Relaxed structures from a DFT study of the (221)[1-10] symmetric tilt grain boundary in C11b WSi2

They can include metastable forms and reference structures, such as a clean host or a free molecule. Learned potentials proposed many of the starting structures, and made any amorphous part.

One form of the boundary (92 Si and 46 W atoms), relaxed in r2SCAN:
138
Lattice="4.5419 0 0 2.2709 15.7718 0 0 0 26.3591" pbc="T T T"
Si 3.989 11.49 0.166
Si 1.712 10.186 0.363
W 3.981 8.899 0.54
Si 1.708 7.609 0.719
Si 3.975 6.278 0.892
W 1.704 5.005 1.069
Si 3.976 3.714 1.245
Si 1.71 2.414 1.426
W 3.982 1.149 1.639
Si 3.986 15.649 1.875
Si 6.269 14.359 2.062
W 3.996 13.083 2.222
Si 1.72 11.816 2.471
Si 3.982 10.529 2.635
W 1.707 9.21 2.76
Si 3.973 7.952 2.914
Si 1.69 6.605 3.105
W 3.954 5.327 3.288
Si 1.692 4.015 3.486
Si 3.983 2.741 3.704
W 1.708 1.475 3.879
Si 3.986 0.16 4.23
Si 3.972 14.626 4.315
W 6.248 13.337 4.472
Si 3.991 12.151 4.839
Si 1.715 10.862 4.947
W 3.973 9.576 4.996
Si 1.779 8.256 5.103
Si 3.988 6.943 5.2
W 1.695 5.601 5.45
Si 3.948 4.352 5.797
W 3.97 1.882 6.121
Si 1.684 3.131 6.08
Si 1.701 0.537 6.158
Si 5.243 13.254 6.931
Si 2.882 6.567 7.233
W 5.127 7.872 7.227
Si 2.819 9.136 7.24
Si 5.139 10.439 7.287
W 2.849 11.717 7.297
Si 2.82 14.262 7.897
W 5.08 15.552 8.173
Si 0.546 1.06 8.267
Si 2.772 2.4 8.345
W 0.555 3.686 8.573
Si 2.814 4.876 8.906
Si 5.118 6.233 9.076
W 2.833 7.578 9.362
Si 5.106 8.861 9.496
Si 2.837 10.167 9.562
W 5.109 11.389 9.78
Si 2.848 12.666 9.821
Si 5.112 13.946 10.093
W 2.833 15.259 10.319
Si 2.824 0.764 10.503
Si 0.55 2.072 10.673
W 2.823 3.334 10.9
Si 5.086 4.605 11.095
Si 2.83 5.918 11.309
W 5.103 7.197 11.508
Si 2.834 8.506 11.716
Si 5.109 9.824 11.823
W 2.838 11.089 12.018
Si 5.107 12.367 12.175
Si 2.834 13.665 12.363
W 5.103 14.937 12.562
Si 0.558 0.437 12.76
Si 2.825 1.736 12.99
W 0.555 3.015 13.15
Si 2.824 4.282 13.346
Si 5.101 5.586 13.543
W 2.832 6.873 13.719
Si 5.105 8.163 13.898
Si 2.838 9.494 14.072
W 5.109 10.767 14.249
Si 2.837 12.058 14.424
Si 5.103 13.357 14.606
W 2.831 14.623 14.819
Si 2.827 0.123 15.054
Si 0.544 1.413 15.242
W 2.817 2.689 15.401
Si 5.093 3.956 15.651
Si 2.831 5.243 15.814
W 5.106 6.562 15.939
Si 2.84 7.819 16.093
Si 5.122 9.167 16.284
W 2.859 10.445 16.467
Si 5.12 11.757 16.666
Si 2.83 13.031 16.884
W 5.105 14.297 17.059
Si 2.827 15.612 17.41
Si 2.841 1.145 17.494
W 0.565 2.435 17.652
Si 2.821 3.621 18.019
Si 5.097 4.91 18.126
W 2.839 6.196 18.176
Si 5.033 7.515 18.283
Si 2.825 8.829 18.38
W 5.118 10.171 18.629
Si 2.865 11.42 18.976
Si 5.128 12.641 19.259
W 2.843 13.89 19.301
Si 5.112 15.235 19.337
Si 1.57 2.518 20.111
Si 3.994 6.636 20.419
W 1.686 7.9 20.407
Si 3.931 9.205 20.412
W 3.963 4.055 20.476
Si 1.674 5.332 20.467
Si 3.993 1.51 21.076
W 1.733 0.219 21.352
Si 6.267 14.712 21.447
Si 4.04 13.372 21.524
W 6.258 12.086 21.752
Si 3.999 10.896 22.086
Si 1.695 9.539 22.256
W 3.98 8.194 22.541
Si 3.976 5.604 22.742
Si 1.707 6.911 22.675
Si 3.965 3.106 23.001
W 1.704 4.382 22.959
Si 1.701 1.826 23.273
W 3.98 0.513 23.498
Si 3.989 15.007 23.682
Si 6.263 13.7 23.853
W 3.99 12.437 24.08
Si 1.727 11.167 24.275
Si 3.983 9.854 24.488
W 1.709 8.575 24.687
Si 3.978 7.266 24.896
Si 1.703 5.947 25.003
W 3.975 4.683 25.197
Si 1.706 3.405 25.355
Si 3.979 2.107 25.542
W 1.71 0.835 25.742
Si 6.255 15.334 25.94
Si 3.988 14.036 26.17
W 6.258 12.757 26.329

One form of the boundary (92 Si and 46 W atoms), relaxed in r2SCAN:
138
Lattice="4.5419 0 0 2.2709 15.7718 0 0 0 26.2668" pbc="T T T"
Si 2.834 12.216 0.006
W 5.105 10.941 0.192
Si 2.833 9.675 0.389
Si 5.097 8.352 0.564
W 2.825 7.068 0.744
Si 5.094 5.79 0.94
Si 2.826 4.481 1.117
W 0.556 3.211 1.282
Si 2.829 1.941 1.46
Si 0.563 0.628 1.64
W 5.107 15.115 1.83
Si 2.844 13.813 2.077
Si 5.113 12.525 2.337
W 2.832 11.24 2.412
Si 5.102 10.017 2.643
Si 2.821 8.71 2.765
W 5.085 7.39 2.994
Si 2.801 6.075 3.16
Si 5.091 4.767 3.382
W 2.826 3.539 3.557
Si 2.841 0.983 3.809
Si 0.556 2.265 3.76
W 2.845 15.487 3.982
Si 5.172 14.126 4.22
Si 2.861 10.388 4.92
W 5.11 11.629 4.865
Si 5.055 9.049 4.963
W 2.821 7.699 5.07
Si 2.986 13.211 5.193
Si 4.937 6.336 5.302
Si 2.791 5.078 5.806
Si 2.776 2.456 6.04
W 0.557 3.806 5.961
Si 0.571 1.125 6.058
W 5.038 15.714 6.06
Si 1.664 7.076 7.119
Si 4.053 8.325 7.092
W 1.7 9.645 7.173
Si 3.991 10.936 7.231
Si 6.286 12.228 7.301
W 3.991 13.455 7.668
Si 6.343 14.739 7.888
Si 1.616 0.308 8.155
W 3.962 1.69 8.255
Si 1.696 2.972 8.347
Si 3.958 4.263 8.461
W 1.733 5.461 8.903
Si 4.003 6.715 9.027
Si 1.719 8.088 9.319
W 3.986 9.339 9.405
Si 1.711 10.642 9.546
Si 3.986 11.917 9.71
W 6.258 13.198 9.92
Si 3.996 14.462 10.099
Si 3.985 0.028 10.291
W 1.713 1.296 10.485
Si 3.983 2.606 10.651
Si 1.709 3.864 10.896
W 3.978 5.163 11.088
Si 1.703 6.423 11.288
Si 3.985 7.745 11.456
W 1.716 9.036 11.659
Si 3.986 10.306 11.825
Si 1.717 11.607 12.007
W 3.987 12.879 12.166
Si 6.256 14.16 12.339
Si 3.982 15.479 12.526
W 3.98 0.984 12.736
Si 1.708 2.262 12.949
Si 3.979 3.555 13.139
W 1.708 4.831 13.325
Si 3.98 6.097 13.522
Si 1.716 7.419 13.698
W 3.988 8.704 13.878
Si 1.719 9.982 14.073
Si 3.987 11.291 14.251
W 6.257 12.56 14.415
Si 3.984 13.831 14.594
Si 6.25 15.144 14.774
W 1.706 0.657 14.963
Si 3.969 1.959 15.211
Si 1.7 3.246 15.471
W 3.981 4.532 15.545
Si 1.711 5.755 15.776
Si 3.992 7.062 15.899
W 1.727 8.382 16.128
Si 4.012 9.697 16.294
Si 1.722 11.005 16.515
W 3.987 12.233 16.69
Si 6.257 13.507 16.893
Si 3.972 14.789 16.942
W 3.968 0.285 17.116
Si 1.641 1.646 17.353
W 1.703 4.143 17.998
Si 3.952 5.384 18.053
Si 1.758 6.723 18.096
W 3.992 8.073 18.204
Si 3.827 2.561 18.327
Si 1.875 9.435 18.435
Si 4.022 10.694 18.939
W 6.256 11.966 19.094
W 1.775 0.058 19.193
Si 4.037 13.316 19.173
Si 6.241 14.647 19.191
Si 2.76 7.447 20.226
W 5.113 6.127 20.307
Si 5.149 8.696 20.252
Si 0.527 3.544 20.434
Si 2.821 4.836 20.364
W 2.822 2.317 20.802
Si 0.47 1.033 21.022
Si 5.197 15.463 21.288
W 2.851 14.082 21.389
Si 5.116 12.8 21.481
Si 2.855 11.508 21.594
W 5.08 10.31 22.036
Si 2.81 9.057 22.161
W 2.827 6.433 22.538
Si 5.094 7.684 22.452
Si 5.101 5.13 22.68
Si 2.827 3.855 22.843
W 0.554 2.574 23.054
Si 2.817 1.31 23.232
Si 2.827 15.744 23.425
W 5.1 14.475 23.619
Si 2.829 13.166 23.785
Si 5.103 11.908 24.03
W 2.834 10.608 24.221
Si 5.11 9.348 24.422
Si 2.828 8.027 24.589
W 5.097 6.736 24.793
Si 2.827 5.466 24.959
Si 5.096 4.165 25.14
W 2.826 2.893 25.3
Si 0.557 1.612 25.473
Si 2.831 0.293 25.66
W 2.833 14.787 25.869
Si 5.105 13.51 26.083

One form of the boundary (92 Si and 46 W atoms), relaxed in r2SCAN:
138
Lattice="4.5419 0 0 2.2709 15.7718 0 0 0 26.5973" pbc="T T T"
Si 2.279 12.625 0.153
Si 4.552 11.331 0.332
W 2.281 10.048 0.492
Si 4.551 8.776 0.671
Si 2.282 7.45 0.87
W 4.554 6.154 1.05
Si 2.281 4.866 1.28
Si 4.538 3.571 1.506
W 2.267 2.311 1.694
Si 4.537 1.04 1.883
Si 4.551 15.491 2.03
W 2.289 14.209 2.198
Si 4.559 12.908 2.407
Si 2.284 11.651 2.649
W 4.552 10.38 2.739
Si 2.282 9.13 2.912
Si 4.558 7.832 2.984
W 2.287 6.528 3.199
Si 4.545 5.194 3.466
Si 2.226 3.984 3.916
W 4.524 2.624 4.003
Si 2.209 1.316 4.117
Si 2.274 15.758 4.237
W 4.542 14.495 4.331
Si 2.267 13.234 4.718
W 2.282 10.68 5.142
Si 4.552 11.992 5.069
W 4.563 6.893 5.236
Si 2.287 8.047 5.17
Si 4.552 9.389 5.168
W 3.403 0.843 6.345
Si 1.11 2.046 6.338
Si 3.291 3.471 6.319
Si 3.398 15.245 6.338
Si 4.536 5.39 7.091
W 2.262 6.741 7.246
Si 4.529 8.025 7.42
Si 2.266 9.315 7.449
W 4.538 10.624 7.511
Si 2.261 11.943 7.56
Si 4.547 13.169 7.96
W 2.269 14.422 8.332
Si 4.538 15.685 8.443
Si 4.593 1.228 8.563
W 2.263 2.537 8.712
Si 4.56 3.79 8.922
Si 2.257 5.085 9.151
W 4.527 6.382 9.391
Si 2.256 7.685 9.542
Si 4.533 9.013 9.719
W 2.262 10.259 9.885
Si 4.53 11.548 10
Si 2.254 12.808 10.25
W 4.522 14.1 10.474
Si 2.26 15.382 10.65
Si 2.272 0.919 10.813
W 4.542 2.187 11.006
Si 2.269 3.462 11.178
Si 4.532 4.759 11.381
W 2.26 6.052 11.571
Si 4.531 7.346 11.778
Si 2.261 8.664 11.927
W 4.533 9.94 12.139
Si 2.262 11.223 12.317
Si 4.536 12.515 12.516
W 2.265 13.788 12.716
Si 4.535 15.054 12.906
Si 4.534 0.599 13.086
W 2.263 1.873 13.254
Si 4.534 3.147 13.451
Si 2.261 4.441 13.631
W 4.532 5.724 13.79
Si 2.262 6.996 13.97
Si 4.53 8.322 14.169
W 2.259 9.617 14.349
Si 4.532 10.906 14.579
Si 2.275 12.201 14.805
W 4.546 13.461 14.993
Si 2.276 14.732 15.182
Si 2.262 0.281 15.329
W 4.524 1.563 15.497
Si 2.254 2.864 15.706
Si 4.529 4.121 15.948
W 2.261 5.391 16.038
Si 4.531 6.642 16.211
Si 2.255 7.94 16.283
W 4.526 9.244 16.498
Si 2.268 10.578 16.765
Si 4.586 11.787 17.215
W 2.288 13.148 17.302
Si 4.604 14.456 17.416
Si 4.538 0.013 17.536
W 2.27 1.277 17.629
Si 4.546 2.538 18.017
Si 2.261 3.78 18.368
W 4.531 5.091 18.441
Si 2.261 6.383 18.466
Si 4.526 7.724 18.469
W 2.25 8.879 18.535
Si 3.415 0.527 19.637
Si 3.521 12.301 19.618
Si 5.703 13.725 19.636
W 3.41 14.929 19.644
Si 2.277 10.382 20.389
W 4.551 9.03 20.545
Si 4.547 6.457 20.748
Si 2.284 7.747 20.719
W 2.275 5.147 20.81
Si 4.551 3.829 20.859
Si 2.266 2.603 21.259
W 4.544 1.35 21.631
Si 2.275 0.087 21.742
Si 2.22 14.544 21.862
W 4.55 13.235 22.011
Si 2.253 11.982 22.221
Si 4.555 10.687 22.449
W 2.286 9.39 22.69
Si 4.557 8.087 22.84
Si 2.28 6.759 23.017
W 4.551 5.513 23.183
Si 2.283 4.224 23.298
Si 4.559 2.964 23.549
W 2.291 1.672 23.773
Si 4.553 0.39 23.948
Si 4.541 14.853 24.112
W 2.271 13.585 24.304
Si 4.544 12.31 24.476
Si 2.28 11.013 24.68
W 4.553 9.72 24.869
Si 2.281 8.426 25.077
Si 4.551 7.108 25.225
W 2.28 5.832 25.437
Si 4.551 4.549 25.616
Si 2.277 3.257 25.815
W 4.548 1.984 26.014
Si 2.277 0.718 26.205
Si 2.279 15.173 26.385
W 4.55 13.899 26.552

The cleaved cell (92 Si and 46 W atoms), relaxed in r2SCAN:
138
Lattice="4.5419 0 0 2.2709 15.7718 0 0 0 39.2668" pbc="T T F"
Si 1.471 7.089 6.886
Si 3.954 8.504 6.897
W 1.717 9.639 7.184
Si 3.992 10.932 7.224
Si 6.246 12.299 7.409
W 3.977 13.51 7.744
Si 6.249 14.793 7.74
Si 1.711 0.388 7.947
W 3.983 1.607 8.306
Si 1.712 2.871 8.332
Si 3.98 4.208 8.506
Si 3.976 6.721 8.731
W 1.72 5.505 8.785
Si 1.725 8.075 9.156
W 3.987 9.359 9.342
Si 1.714 10.632 9.474
Si 3.986 11.928 9.664
W 6.254 13.205 9.872
Si 3.984 14.496 10.022
Si 3.983 0.022 10.218
W 1.713 1.295 10.445
Si 3.984 2.589 10.59
Si 1.713 3.879 10.793
W 3.987 5.148 10.99
Si 1.717 6.428 11.15
Si 3.991 7.721 11.332
W 1.718 9.023 11.567
Si 3.989 10.304 11.733
Si 1.716 11.601 11.919
W 3.986 12.886 12.107
Si 6.255 14.17 12.284
Si 3.982 15.47 12.464
W 3.981 0.985 12.682
Si 1.71 2.277 12.867
Si 3.983 3.565 13.04
W 1.713 4.84 13.241
Si 3.985 6.1 13.429
Si 1.72 7.412 13.588
W 3.991 8.7 13.788
Si 1.722 9.977 13.979
Si 3.988 11.283 14.169
W 6.258 12.558 14.342
Si 3.985 13.832 14.521
Si 6.251 15.14 14.705
W 1.708 0.663 14.896
Si 3.972 1.972 15.138
Si 1.703 3.255 15.387
W 3.986 4.537 15.468
Si 1.714 5.762 15.678
Si 3.994 7.063 15.808
W 1.729 8.382 16.042
Si 4.015 9.695 16.206
Si 1.723 11 16.429
W 3.988 12.23 16.615
Si 6.258 13.504 16.817
Si 3.974 14.785 16.863
W 3.971 0.288 17.045
Si 1.649 1.654 17.278
W 1.705 4.145 17.919
Si 3.954 5.389 17.964
Si 1.759 6.724 18.006
W 3.996 8.076 18.122
Si 3.84 2.583 18.232
Si 1.877 9.435 18.344
Si 4.023 10.694 18.862
W 6.257 11.964 19.019
W 1.774 0.057 19.113
Si 4.039 13.314 19.094
Si 6.238 14.645 19.111
Si 2.765 7.432 20.138
W 5.116 6.124 20.222
Si 5.149 8.692 20.167
Si 2.826 4.83 20.277
Si 0.53 3.541 20.35
W 2.824 2.315 20.716
Si 0.472 1.034 20.943
Si 5.201 15.468 21.207
W 2.854 14.086 21.306
Si 5.117 12.801 21.401
Si 2.859 11.509 21.503
W 5.082 10.308 21.945
Si 2.813 9.05 22.077
Si 5.1 7.68 22.366
W 2.83 6.43 22.45
Si 5.106 5.125 22.597
Si 2.83 3.85 22.762
W 0.558 2.571 22.973
Si 2.819 1.307 23.156
Si 2.828 15.746 23.349
W 5.1 14.474 23.533
Si 2.829 13.169 23.701
Si 5.106 11.91 23.939
W 2.836 10.609 24.132
Si 5.113 9.34 24.33
Si 2.833 8.026 24.506
W 5.102 6.733 24.703
Si 2.833 5.461 24.879
Si 5.1 4.163 25.059
W 2.829 2.887 25.222
Si 0.558 1.603 25.401
Si 2.829 0.293 25.601
W 2.83 14.793 25.783
Si 5.101 13.519 25.993
Si 2.834 12.224 26.18
W 5.105 10.94 26.359
Si 2.834 9.652 26.551
Si 5.104 8.355 26.758
W 2.833 7.071 26.919
Si 5.104 5.783 27.126
Si 2.832 4.49 27.293
W 0.561 3.203 27.46
Si 2.832 1.919 27.654
Si 0.56 0.616 27.868
W 5.102 15.109 28.037
Si 2.832 13.835 28.261
Si 5.104 12.544 28.443
W 2.834 11.251 28.582
Si 5.105 9.979 28.814
Si 2.834 8.681 29.014
W 5.105 7.393 29.152
Si 2.834 6.116 29.379
Si 5.104 4.813 29.559
W 2.833 3.535 29.682
Si 0.561 2.25 29.922
Si 2.832 0.953 30.091
W 2.832 15.474 30.263
Si 5.103 14.157 30.591
W 5.105 11.571 30.73
Si 2.833 12.808 30.694
Si 2.833 10.337 31.085
W 2.834 7.701 31.298
Si 5.105 8.969 31.274
Si 5.104 6.467 31.636
Si 2.833 5.098 31.83
W 0.562 3.816 31.852
Si 2.834 2.597 32.117
W 2.834 0.072 32.381
Si 0.563 1.218 32.355

The cleaved cell (92 Si and 46 W atoms), relaxed in r2SCAN:
138
Lattice="4.5419 0 0 2.2709 15.7718 0 0 0 39.2668" pbc="T T F"
Si 3.978 8.778 6.255
W 1.707 9.668 6.803
Si 3.978 11.025 6.895
Si 6.249 12.289 7.087
W 3.977 13.535 7.395
Si 6.248 14.809 7.413
Si 1.707 0.397 7.62
W 3.977 1.623 7.956
Si 1.707 2.897 7.994
Si 3.979 4.248 8.157
W 1.708 5.477 8.525
Si 3.979 6.723 8.534
Si 1.708 8.019 8.619
W 3.979 9.372 8.956
Si 1.708 10.62 9.119
Si 3.979 11.93 9.312
W 6.249 13.219 9.536
Si 3.978 14.504 9.685
Si 3.977 0.034 9.869
W 1.706 1.306 10.105
Si 3.977 2.597 10.245
Si 1.707 3.886 10.444
W 3.978 5.16 10.66
Si 1.709 6.452 10.81
Si 3.98 7.743 10.961
W 1.71 9.025 11.196
Si 3.981 10.305 11.356
Si 1.709 11.603 11.561
W 3.979 12.894 11.758
Si 6.249 14.177 11.936
Si 3.975 15.475 12.12
W 3.975 0.993 12.338
Si 1.703 2.284 12.52
Si 3.977 3.565 12.706
W 1.706 4.85 12.891
Si 3.979 6.118 13.076
Si 1.712 7.424 13.236
W 3.984 8.711 13.429
Si 1.715 9.984 13.608
Si 3.982 11.287 13.81
W 6.252 12.563 13.988
Si 3.979 13.838 14.168
Si 6.245 15.145 14.357
W 1.702 0.669 14.549
Si 3.965 1.977 14.792
Si 1.697 3.26 15.043
W 3.979 4.546 15.116
Si 1.708 5.773 15.329
Si 3.988 7.073 15.454
W 1.723 8.391 15.685
Si 4.009 9.704 15.848
Si 1.718 11.006 16.07
W 3.983 12.236 16.259
Si 6.253 13.509 16.463
Si 3.968 14.79 16.513
W 3.966 0.293 16.696
Si 1.642 1.66 16.933
W 1.701 4.155 17.566
Si 3.949 5.398 17.616
Si 1.754 6.734 17.653
W 3.991 8.084 17.768
Si 3.833 2.587 17.885
Si 1.871 9.442 17.99
Si 4.018 10.701 18.5
W 6.253 11.969 18.664
Si 4.035 13.317 18.742
W 1.772 0.061 18.763
Si 6.236 14.648 18.76
Si 2.761 7.439 19.787
Si 5.144 8.698 19.815
Si 2.823 4.836 19.929
W 5.112 6.13 19.87
Si 0.527 3.547 20.002
W 2.822 2.321 20.366
Si 0.47 1.04 20.591
Si 5.2 15.472 20.856
Si 5.115 12.803 21.047
W 2.852 14.088 20.954
Si 2.857 11.512 21.151
W 5.081 10.311 21.595
Si 2.811 9.054 21.724
Si 5.098 7.683 22.014
W 2.829 6.434 22.099
Si 5.104 5.131 22.248
Si 2.829 3.855 22.415
W 0.557 2.575 22.623
Si 2.819 1.312 22.806
Si 2.827 15.751 22.996
W 5.099 14.478 23.182
Si 2.827 13.172 23.348
Si 5.103 11.913 23.586
W 2.834 10.61 23.781
Si 5.11 9.342 23.978
Si 2.83 8.026 24.155
W 5.101 6.734 24.355
Si 2.832 5.466 24.531
Si 5.101 4.166 24.712
W 2.831 2.892 24.873
Si 0.56 1.609 25.051
Si 2.83 0.297 25.247
W 2.83 14.798 25.429
Si 5.1 13.523 25.64
Si 2.831 12.229 25.822
W 5.101 10.942 26.007
Si 2.829 9.655 26.2
Si 5.099 8.357 26.402
W 2.829 7.074 26.578
Si 5.101 5.79 26.779
Si 2.837 4.489 26.948
W 0.568 3.207 27.117
Si 2.84 1.92 27.3
Si 0.567 0.618 27.519
W 5.108 15.112 27.686
Si 2.834 13.836 27.903
Si 5.102 12.548 28.083
W 2.829 11.258 28.22
Si 5.095 9.981 28.464
Si 2.819 8.695 28.666
W 5.093 7.408 28.808
Si 2.82 6.122 29.033
Si 5.123 4.814 29.216
W 2.85 3.527 29.341
Si 0.587 2.239 29.577
Si 2.847 0.953 29.744
W 2.849 15.467 29.904
Si 5.114 14.15 30.24
Si 2.833 12.814 30.339
W 5.101 11.569 30.368
Si 2.819 10.328 30.706
W 2.767 7.687 31.001
Si 5.027 9.031 30.962
Si 4.942 6.533 31.219
Si 3.011 5.031 31.418
W 0.639 3.845 31.54
Si 2.933 2.555 31.809
W 2.896 0.076 32.027
Si 0.617 1.232 31.973
Si 1.704 6.004 33.011
